Relaxed structures from a DFT study of a regular Al-O bond near the interface of amorphous Al2O3 on amorphous InGaZn4O7

They can include metastable forms and reference structures, such as a clean host or a free molecule. Learned potentials proposed many of the starting structures, and made any amorphous part.

A reaction's end (Al52Ga11H2In11O155Zn44), relaxed in HSE06:
275
Lattice="11 0 0 0 11 0 0 0 25.5228" pbc="T T T"
Al 3.621 1.346 0.031
Zn 3.574 4.398 0.04
Zn 0.558 1.344 0.185
O 5.528 3.909 0.166
O 8.557 7.756 0.161
Al 10.687 4.593 0.333
Zn 2.233 6.98 0.369
Zn 10.512 7.911 0.429
Zn 5.086 8.632 0.365
Ga 6.643 0.494 0.497
O 7.001 9.726 0.565
In 7.566 5.822 0.662
O 3.198 8.842 0.768
Zn 8.621 2.29 1.411
O 2.995 5.615 1.424
O 6.008 7.2 1.411
O 3.963 1.861 1.687
O 10.436 1.553 1.824
O 6.872 1.359 2.099
O 7.776 3.973 2.06
O 10.867 4.482 2.116
O 0.87 7.604 2.092
In 7.748 8.449 2.102
In 5.724 3.196 2.261
Zn 4.462 6.523 2.376
O 8.647 6.582 2.541
Zn 1.363 5.703 2.573
Zn 2.368 8.906 2.615
Zn 10.734 10.895 2.802
O 9.538 9.361 2.934
Ga 3.058 0.962 3.044
O 1.687 10.689 3.023
Zn 0.338 2.794 3.151
O 4.878 4.876 3.304
Zn 10.495 7.703 3.542
In 8.944 4.824 3.632
O 3.796 7.914 3.618
O 6.956 9.576 3.626
O 4.407 0.015 3.835
Zn 6.311 0.64 3.848
O 2.184 2.453 3.787
O 5.545 2.542 4.358
O 1.964 5.461 4.443
Zn 5.287 8.941 4.439
In 3.445 3.86 4.631
Ga 8.639 10.004 4.58
O 10.214 3.392 4.685
O 10.271 0.154 4.782
Zn 5.758 5.719 4.833
O 0.922 8.372 4.865
O 9.969 6.295 5.013
Zn 2.61 7.313 5.077
O 7.67 0.416 5.347
O 7.584 5.019 5.275
Zn 0.988 10.309 5.259
O 6.346 7.369 5.562
Zn 4.264 0.481 5.717
In 0.393 4.826 5.735
O 8.931 8.614 5.751
Zn 9.421 1.543 5.928
Ga 8.122 6.859 5.9
O 4.644 4.64 6.082
O 2.416 0.234 6.204
In 6.45 3.221 6.178
O 5.076 9.743 6.196
In 10.735 7.922 6.599
O 1.813 3.588 6.678
O 3.25 7.726 6.846
Zn 6.629 10.804 6.904
O 5.376 1.458 7.018
Zn 1.525 1.667 7.037
O 8.19 2.454 7.136
Zn 5.338 8.138 7.239
O 0.565 6.155 7.42
O 0.738 9.487 7.444
Zn 2.79 9.589 7.434
O 10.706 1.471 7.593
O 8.746 6.918 7.718
Zn 4.692 5.12 7.969
O 6.262 4.046 8.183
Zn 2.334 6.784 8.235
O 6.763 9.636 8.435
Zn 9.709 2.859 8.544
Ga 1.981 3.835 8.534
O 5.607 6.757 8.543
Zn 4.239 1.186 8.576
Zn 0.049 10.829 8.643
Zn 6.999 2.37 8.797
Zn 7.317 5.629 8.833
O 2.562 2.119 8.902
O 3.843 10.301 8.92
Zn 10.263 5.714 8.969
O 3.126 5.123 9.116
In 8.33 8.515 9.139
O 8.797 4.468 9.338
O 0.409 4.005 9.431
O 9.516 10.122 9.687
O 5.688 1.412 9.928
O 2.36 7.738 9.852
O 8.567 2.044 10.07
Zn 5.702 10.244 10.081
O 10.466 7.12 10.275
O 1.175 10.961 10.255
O 7.55 7.086 10.409
Zn 5.542 7.271 10.41
In 2.85 9.608 10.684
Ga 8.577 0.372 10.807
In 2.15 1.684 10.987
Ga 8.43 3.675 11.107
Ga 1.106 7.251 11.072
Zn 3.48 5.111 11.243
O 4.768 8.843 11.236
O 7.189 10.38 11.341
Ga 5.404 2.48 11.387
O 6.61 3.898 11.351
Zn 0.434 4.383 11.398
Zn 10.79 9.96 11.405
O 3.702 3.185 11.496
Zn 8.993 6.94 11.726
O 3.492 0.306 11.81
O 9.622 4.913 11.836
O 4.951 6.154 11.968
O 1.209 8.805 12.043
O 1.724 5.762 12.056
O 9.79 0.418 12.168
O 0.731 2.634 12.173
O 9.412 8.641 12.641
Zn 6.468 5.284 12.791
O 8.452 2.63 12.883
Zn 4.729 7.885 12.979
Zn 7.763 9.605 13.013
O 5.619 1.643 13.12
Ga 10.175 1.963 13.132
Al 4.132 0.523 13.41
O 8.027 6.197 13.596
Zn 0.016 8.549 13.687
Zn 9.699 5.258 13.786
O 3.008 7.548 13.908
Ga 7.106 2.407 14.111
Zn 4.293 3.238 14.089
Al 2.022 6.074 14.082
O 6.446 8.338 14.062
Zn 1.548 2.658 14.167
O 0.243 6.642 14.244
O 3.172 1.636 14.269
O 2.704 4.414 14.262
O 4.253 9.976 14.33
O 10.531 3.706 14.412
O 6.172 4.058 14.351
O 0.143 1.241 14.461
O 7.18 10.693 14.577
O 1.188 9.642 14.812
Al 7.636 7.286 14.946
Al 2.814 8.967 14.941
Al 5.837 9.715 15.259
H 5.086 7.68 15.478
Al 0.307 10.976 15.579
O 7.783 1.897 15.763
O 9.138 7.723 15.814
H 4.648 8.083 15.93
Al 8.085 0.18 15.982
O 4.314 5.627 16.048
O 1.82 6.015 16.038
O 9.65 10.375 15.959
Al 10.742 3.727 16.131
Al 5.895 4.764 16.068
Al 0.148 6.711 16.073
O 4.562 3.194 16.158
Al 2.942 4.381 16.167
O 6.759 6.405 16.176
O 1.475 3.215 16.286
O 5.331 0.109 16.588
O 10.124 5.371 16.617
O 3.038 8.53 16.609
O 6.687 8.991 16.719
O 7.391 4.154 17.005
Al 9.673 8.927 16.977
O 0.848 0.509 17.086
Al 4.815 1.745 17.12
O 0.278 8.175 17.124
O 9.82 2.85 17.285
Al 3.452 6.413 17.444
Al 1.587 1.956 17.561
Al 7.929 2.48 17.552
Al 8.592 5.307 17.582
O 7.749 0.18 17.757
Al 6.447 7.466 17.76
Al 1.851 8.657 17.888
O 3.263 1.497 17.952
O 3.044 4.68 17.961
Al 6.144 10.284 18.005
O 6.127 2.343 18.21
O 5.018 6.566 18.404
O 7.789 6.581 18.527
O 2.408 7.19 18.639
O 9.422 9.455 18.667
O 2.2 10.041 18.884
O 1.077 2.914 18.952
O 5.936 8.821 19.023
Al 10.184 3.077 19.142
O 9.193 4.595 19.146
O 8.761 1.949 19.178
Al 8.946 0.185 19.266
Al 3.335 0.327 19.278
O 5.101 0.14 19.354
Al 2.486 4.148 19.516
Al 5.726 3.104 19.727
O 6.439 4.704 20.048
O 3.932 3.095 20.123
O 1.13 5.284 20.084
Al 5.181 5.947 20.055
O 0.709 8.418 20.131
Al 9.98 8.536 20.055
Al 8.165 5.643 20.156
O 10.667 0.262 20.271
Al 2.023 6.947 20.341
Al 1.175 10.151 20.443
O 9.28 7.041 20.455
Al 5.028 8.656 20.547
O 3.57 5.58 20.636
O 7.749 10.801 20.562
O 2.444 0.431 20.811
Al 6.109 0.357 20.899
O 10.534 3.033 20.977
O 3.304 8.335 20.973
O 5.909 2.085 21.159
O 5.853 7.173 21.162
Al 0.563 4.368 21.445
Al 10.748 1.43 21.686
O 9.531 9.204 21.653
O 5.296 9.978 21.66
Al 4.264 2.63 21.859
O 2.183 3.767 22.048
O 8.379 5.561 22.022
O 1.832 6.641 22.139
Al 9.025 7.311 22.186
Al 8.406 10.488 22.231
O 0.944 10.082 22.366
O 9.233 1.127 22.531
Al 3.285 5.336 22.506
Al 2.349 0.326 22.595
Al 2.979 8.067 22.743
O 3.965 1.147 22.781
O 4.712 4.083 22.824
O 1.069 1.621 22.949
O 6.83 0.332 22.975
O 10.782 4.83 22.975
O 7.627 7.952 22.992
O 4.216 6.828 23.147
Al 5.975 7.225 23.064
Al 8.951 4.599 23.344
O 10.435 7.498 23.266
O 7.557 3.39 23.398
Al 10.611 9.312 23.37
Al 5.062 10.557 23.385
Al 7.893 1.668 23.541
O 3.256 9.844 23.48
Al 0.819 6.363 23.656
Al 1.652 3.274 23.777
O 8.957 9.949 23.897
Al 6.044 4.229 23.998
O 2.281 5.096 24.086
O 5.752 8.867 24.083
O 6.544 5.889 24.196
O 1.94 7.868 24.213
Al 7.695 8.886 24.548
O 3.022 2.742 24.764
Al 2.117 9.57 24.997
O 5.048 0.406 25.078
O 0.397 3.173 25.099
O 9.073 4.746 25.125
O 0.297 9.536 25.077
O 8.005 1.476 25.262
O 0.343 6.16 25.42
O 2.175 0.323 25.48

A reaction's end (Al52Ga11H2In11O155Zn44), relaxed in HSE06:
275
Lattice="11 0 0 0 11 0 0 0 25.5228" pbc="T T T"
Al 3.657 1.343 0.042
Zn 3.619 4.382 0.068
Zn 0.587 1.319 0.208
O 5.566 3.885 0.169
O 8.619 7.772 0.177
Al 10.733 4.586 0.345
Zn 2.287 6.967 0.355
Zn 10.571 7.915 0.435
Zn 5.128 8.638 0.372
Ga 6.682 0.505 0.505
O 7.071 9.745 0.57
In 7.625 5.835 0.668
O 3.236 8.829 0.771
Zn 8.651 2.297 1.414
O 3.028 5.613 1.432
O 6.044 7.211 1.416
O 3.993 1.866 1.697
O 10.454 1.55 1.831
O 6.904 1.366 2.109
O 7.803 3.982 2.057
O 10.899 4.485 2.124
O 0.887 7.614 2.09
In 7.776 8.457 2.111
In 5.754 3.2 2.267
Zn 4.493 6.536 2.379
O 8.671 6.585 2.545
Zn 1.385 5.717 2.57
Zn 2.385 8.914 2.615
Zn 10.751 10.897 2.822
O 9.553 9.365 2.949
Ga 3.069 0.965 3.043
O 1.702 10.694 3.004
Zn 0.345 2.797 3.157
O 4.896 4.881 3.3
Zn 10.505 7.702 3.542
In 8.944 4.829 3.647
O 3.806 7.917 3.619
O 6.962 9.582 3.626
O 4.413 0.021 3.843
O 2.191 2.455 3.784
Zn 6.315 0.647 3.855
O 5.558 2.549 4.355
O 1.968 5.472 4.441
Zn 5.296 8.946 4.446
In 3.446 3.869 4.611
Ga 8.639 10.01 4.587
O 10.207 3.392 4.684
O 10.266 0.163 4.789
Zn 5.749 5.728 4.841
O 0.916 8.376 4.868
O 9.971 6.297 5.013
Zn 2.609 7.327 5.075
O 7.577 5.034 5.281
Zn 0.959 10.305 5.305
O 7.666 0.416 5.359
O 6.328 7.378 5.569
Zn 4.249 0.474 5.726
In 0.39 4.834 5.728
O 8.919 8.613 5.751
Zn 9.401 1.56 5.926
Ga 8.101 6.867 5.91
O 4.625 4.646 6.074
O 2.401 0.238 6.216
In 6.429 3.226 6.183
O 5.076 9.75 6.199
In 10.719 7.917 6.597
O 1.791 3.599 6.675
O 3.224 7.752 6.848
Zn 6.62 10.81 6.917
O 5.356 1.461 7.026
Zn 1.504 1.678 7.035
O 8.156 2.455 7.139
Zn 5.319 8.152 7.25
O 0.542 6.157 7.422
O 0.694 9.511 7.426
Zn 2.754 9.599 7.459
O 10.676 1.495 7.581
O 8.719 6.921 7.722
Zn 4.644 5.115 7.966
O 6.217 4.049 8.179
Zn 2.314 6.79 8.225
O 6.738 9.625 8.441
Zn 9.657 2.865 8.542
Ga 1.931 3.849 8.532
O 5.54 6.758 8.544
Zn 4.202 1.206 8.577
Zn 10.991 10.851 8.622
Zn 6.942 2.372 8.803
Zn 7.254 5.637 8.848
O 2.518 2.13 8.88
Zn 10.197 5.718 8.941
O 3.815 10.315 8.936
O 3.077 5.136 9.111
In 8.316 8.514 9.159
O 8.739 4.471 9.327
O 0.356 4.018 9.425
O 9.465 10.156 9.686
O 2.284 7.779 9.822
O 5.629 1.426 9.941
O 8.512 2.049 10.066
Zn 5.652 10.246 10.071
O 10.368 7.149 10.235
O 1.14 10.985 10.219
O 7.471 7.09 10.396
Zn 5.466 7.287 10.407
In 2.806 9.625 10.697
Ga 8.517 0.387 10.83
In 2.095 1.705 10.967
Ga 1.012 7.287 11.018
Ga 8.352 3.678 11.097
Zn 3.41 5.111 11.239
O 6.534 3.925 11.319
O 4.71 8.853 11.263
O 7.114 10.409 11.347
Ga 5.335 2.502 11.399
O 3.625 3.191 11.443
Zn 0.347 4.4 11.389
Zn 10.76 10.028 11.368
Zn 8.902 6.945 11.72
O 9.533 4.931 11.819
O 3.393 0.319 11.854
O 1.639 5.802 12.017
O 4.865 6.167 11.959
O 1.125 8.824 12.009
O 9.754 0.447 12.171
O 0.674 2.653 12.162
O 9.266 8.675 12.577
Zn 6.393 5.307 12.769
O 8.367 2.624 12.86
Zn 4.651 7.86 13.011
Zn 7.638 9.604 13.011
O 5.556 1.661 13.124
Ga 10.104 2.005 13.136
Al 4.078 0.574 13.431
O 7.925 6.263 13.583
Zn 10.849 8.593 13.617
Zn 9.567 5.276 13.768
O 2.909 7.593 13.913
Al 1.869 6.128 13.976
Ga 7.041 2.417 14.125
Zn 1.506 2.692 14.107
O 0.082 6.691 14.113
O 2.631 4.474 14.216
O 6.256 8.3 14.178
O 3.118 1.679 14.31
Zn 4.247 3.282 14.258
O 6.179 4.096 14.31
O 10.438 3.731 14.351
O 4.181 10.018 14.356
O 0.055 1.315 14.498
O 7.114 10.67 14.571
O 1.035 9.691 14.686
Al 2.665 9.082 14.809
Al 7.524 7.282 14.994
Al 5.784 9.719 15.298
Al 0.223 10.996 15.552
O 7.766 1.866 15.754
O 9.119 7.694 15.777
O 1.609 6.066 15.877
Al 8.028 0.148 15.979
Al 10.944 6.755 15.959
O 9.595 10.355 15.962
O 4.891 3.047 16.131
Al 10.657 3.699 16.069
Al 2.656 4.632 16.108
Al 5.907 4.646 16.082
O 4.282 5.5 16.052
O 1.416 3.255 16.24
O 6.754 6.314 16.222
O 10.034 5.339 16.539
O 5.337 0.015 16.64
O 2.774 8.896 16.552
O 6.779 8.952 16.709
H 3.65 8.472 16.794
O 0.875 0.484 17.028
O 7.411 4.095 17.045
H 4.669 7.722 16.97
Al 9.592 8.905 16.983
O 0.198 8.132 17.13
Al 4.915 1.686 17.174
O 9.828 2.786 17.266
Al 1.629 1.93 17.451
Al 7.95 2.434 17.565
Al 8.565 5.3 17.573
Al 3.828 6.277 17.623
O 7.745 0.173 17.772
Al 6.382 7.375 17.758
O 3.306 1.514 17.932
O 2.981 4.673 17.896
Al 1.704 8.597 18.044
Al 6.182 10.196 18.034
O 6.191 2.283 18.302
O 7.847 6.592 18.547
O 5.274 6.168 18.595
O 2.641 7.204 18.598
O 9.392 9.45 18.673
O 1.109 2.837 18.883
O 2.243 10.055 18.877
O 5.886 8.717 19.014
Al 10.224 3.045 19.107
O 9.283 4.586 19.11
O 8.801 1.933 19.202
Al 8.955 0.172 19.272
Al 3.368 0.325 19.257
O 5.129 0.087 19.354
Al 2.476 3.984 19.389
Al 5.809 3.086 19.789
O 0.762 8.447 19.899
Al 10.022 8.517 20.018
O 3.979 3.147 20.099
O 1.309 5.209 20.07
O 6.626 4.607 20.241
Al 8.293 5.611 20.165
O 10.694 0.258 20.267
Al 5.372 5.839 20.289
Al 2.281 6.827 20.334
Al 1.212 10.173 20.406
O 9.401 7.004 20.469
Al 5.068 8.62 20.585
O 7.755 10.778 20.564
O 2.479 0.467 20.797
O 3.717 5.638 20.77
Al 6.115 0.342 20.905
O 10.638 3.037 20.942
O 3.345 8.314 20.986
O 5.868 2.049 21.204
O 5.951 7.193 21.256
Al 0.689 4.345 21.45
O 9.583 9.188 21.626
Al 10.776 1.436 21.67
O 5.314 9.966 21.677
Al 4.204 2.657 21.877
O 8.477 5.565 22.047
O 2.296 3.698 22.091
O 1.872 6.619 22.127
Al 9.083 7.309 22.191
Al 8.449 10.478 22.221
O 1.013 10.022 22.31
O 9.254 1.136 22.498
Al 2.381 0.311 22.582
Al 3.365 5.344 22.576
O 3.97 1.15 22.808
O 4.772 4.089 22.844
Al 3.006 8.07 22.755
O 6.871 0.314 22.99
O 1.081 1.586 22.954
O 10.877 4.782 22.976
O 7.701 7.952 23.033
Al 6.032 7.252 23.133
O 4.26 6.859 23.213
O 10.492 7.49 23.265
O 7.616 3.389 23.4
Al 9.027 4.58 23.352
Al 10.674 9.3 23.356
Al 5.098 10.562 23.4
Al 7.928 1.661 23.537
O 3.29 9.838 23.492
Al 0.867 6.352 23.656
Al 1.679 3.255 23.804
O 9.031 9.96 23.878
Al 6.105 4.221 24.014
O 2.327 5.094 24.103
O 5.81 8.884 24.104
O 6.59 5.887 24.228
O 1.966 7.863 24.212
Al 7.772 8.912 24.566
O 3.051 2.74 24.785
Al 2.163 9.57 25.009
O 5.084 0.403 25.093
O 0.431 3.155 25.12
O 9.128 4.746 25.127
O 0.347 9.546 25.061
O 8.043 1.48 25.261
O 0.389 6.151 25.421
O 2.216 0.317 25.504
